Relaxed structures: Ia-3 Lu2O3(100) on C2/c BiVO4(010)

1 cell of Lu2O3(100) on 4 of BiVO4(010), with [010] along [001]; the film is strained by +0.0% and −0.2% in the plane and +0.2% along its normal. The learned potential PET-MAD placed the film on the substrate, for up to three pairs of terminations. DFT then relaxed up to 6 Å on each side of the interface, with the rest of the substrate held and the rest of the film rigid, and the same atoms of each slab alone.

The strained slab of Ia-3 Lu2O3(100) alone (64 Lu and 96 O atoms), relaxed in r2SCAN+rVV10:
160
Lattice="10.2208 0 0 0.0033 10.2354 0 0 0 35.84" pbc="T T F"
O 2.439 6.302 6.645
Lu 1.22 5.191 7.843
Lu 1.368 10.19 7.886
Lu 3.721 7.064 8.089
Lu 8.725 2.177 8.184
O 0.347 3.312 8.498
O 7.29 0.882 8.797
O 5.187 5.749 8.835
O 2.054 8.587 8.78
O 2.63 1.067 8.891
O 10.064 6.138 8.941
O 10.044 0.672 9.004
O 7.935 8.053 9.035
O 4.798 8.502 9.263
O 7.758 3.448 9.375
O 2.493 5.868 9.38
Lu 6.358 7.232 10.006
Lu 8.407 9.677 10.071
Lu 1.225 2.175 10.232
Lu 3.482 9.743 10.247
Lu 6.413 2.047 10.314
Lu 9.137 4.786 10.262
Lu 1.055 7.309 10.276
Lu 4.097 4.865 10.373
O 4.958 0.699 11.246
O 2.499 3.59 11.204
O 10.037 8.791 11.247
O 7.607 5.793 11.27
O 9.971 3.143 11.511
O 7.729 1.144 11.593
O 5.282 3.473 11.56
O 4.839 6.288 11.634
O 2.587 8.266 11.575
O 2.162 0.84 11.665
O 0.139 5.967 11.733
O 7.214 8.598 11.652
Lu 3.726 2.144 12.444
Lu 8.773 7.319 12.439
Lu 1.161 4.384 12.798
Lu 6.291 5.07 12.796
Lu 1.154 9.505 12.789
Lu 6.289 10.139 12.799
Lu 8.837 2.153 13.134
Lu 3.716 7.292 13.147
O 0.17 0.831 13.908
O 7.257 3.492 13.908
O 2.157 5.95 13.905
O 5.274 8.609 13.907
O 4.809 1.157 14.027
O 2.62 3.17 14.027
O 7.724 6.296 14.022
O 9.929 8.261 14.022
O 7.603 0.706 14.354
O 10.049 3.616 14.355
O 4.954 5.823 14.353
O 2.48 8.74 14.353
Lu 1.161 2.16 15.355
Lu 6.27 2.161 15.356
Lu 3.381 4.731 15.356
Lu 8.491 4.731 15.355
Lu 1.162 7.28 15.357
Lu 6.272 7.281 15.357
Lu 4.053 9.829 15.358
Lu 9.165 9.828 15.355
O 2.496 0.708 16.36
O 4.937 3.618 16.361
O 10.064 5.819 16.36
O 7.591 8.741 16.359
O 9.924 1.155 16.686
O 7.729 3.167 16.685
O 2.614 6.295 16.692
O 4.819 8.264 16.691
O 5.281 0.831 16.804
O 2.146 3.49 16.805
O 7.268 5.95 16.806
O 0.165 8.608 16.806
Lu 3.716 2.16 17.574
Lu 8.826 7.281 17.584
Lu 6.266 4.385 17.918
Lu 1.163 5.055 17.924
Lu 6.268 9.503 17.924
Lu 1.166 10.175 17.918
Lu 8.825 2.162 18.257
Lu 3.717 7.279 18.268
O 7.266 0.832 19.034
O 0.162 3.491 19.036
O 5.282 5.949 19.037
O 2.148 8.61 19.037
O 2.612 1.179 19.151
O 4.817 3.143 19.151
O 9.921 6.274 19.156
O 7.732 8.287 19.156
O 10.062 0.705 19.482
O 7.588 3.623 19.482
O 2.494 5.824 19.483
O 4.94 8.733 19.484
Lu 1.16 2.163 20.486
Lu 6.271 2.162 20.486
Lu 4.053 4.71 20.484
Lu 9.161 4.711 20.487
Lu 1.161 7.279 20.485
Lu 6.273 7.278 20.484
Lu 3.382 9.848 20.484
Lu 8.493 9.849 20.486
O 4.952 0.701 21.489
O 2.479 3.624 21.488
O 7.608 5.825 21.489
O 10.049 8.735 21.49
O 7.723 1.177 21.821
O 9.927 3.146 21.82
O 4.815 6.272 21.815
O 2.621 8.284 21.814
O 2.156 0.833 21.935
O 5.274 3.491 21.935
O 0.172 5.949 21.933
O 7.258 8.608 21.934
Lu 3.717 2.15 22.728
Lu 8.812 7.283 22.74
Lu 1.143 4.38 23.067
Lu 6.278 5.05 23.078
Lu 1.138 9.542 23.071
Lu 6.275 10.161 23.084
Lu 8.878 2.122 23.43
Lu 3.711 7.301 23.409
O 0.227 0.852 24.226
O 2.604 3.164 24.247
O 7.274 3.459 24.159
O 5.277 8.593 24.205
O 4.834 1.167 24.307
O 2.149 5.973 24.294
O 9.92 8.291 24.287
O 7.692 6.291 24.363
O 7.623 0.62 24.63
O 10.036 3.675 24.594
O 2.473 8.749 24.619
O 4.932 5.848 24.672
Lu 3.326 4.6 25.528
Lu 6.388 2.108 25.644
Lu 1.027 7.386 25.58
Lu 8.51 4.661 25.677
Lu 6.202 7.264 25.681
Lu 3.927 9.933 25.667
Lu 1.056 2.24 25.9
Lu 9.26 10.003 25.857
O 4.934 3.584 26.519
O 9.956 5.959 26.549
O 2.588 0.937 26.648
O 9.685 1.428 26.875
O 7.605 3.262 26.995
O 4.779 8.347 27.024
O 7.617 8.784 26.988
O 5.345 0.849 27.133
O 2.216 3.728 27.07
O 0.182 8.566 27.108
O 7.139 6.071 27.347
Lu 8.953 7.253 27.745
Lu 3.685 2.396 27.833
Lu 6.209 4.231 28.082
Lu 6.024 9.485 28.082
O 4.982 3.129 29.291
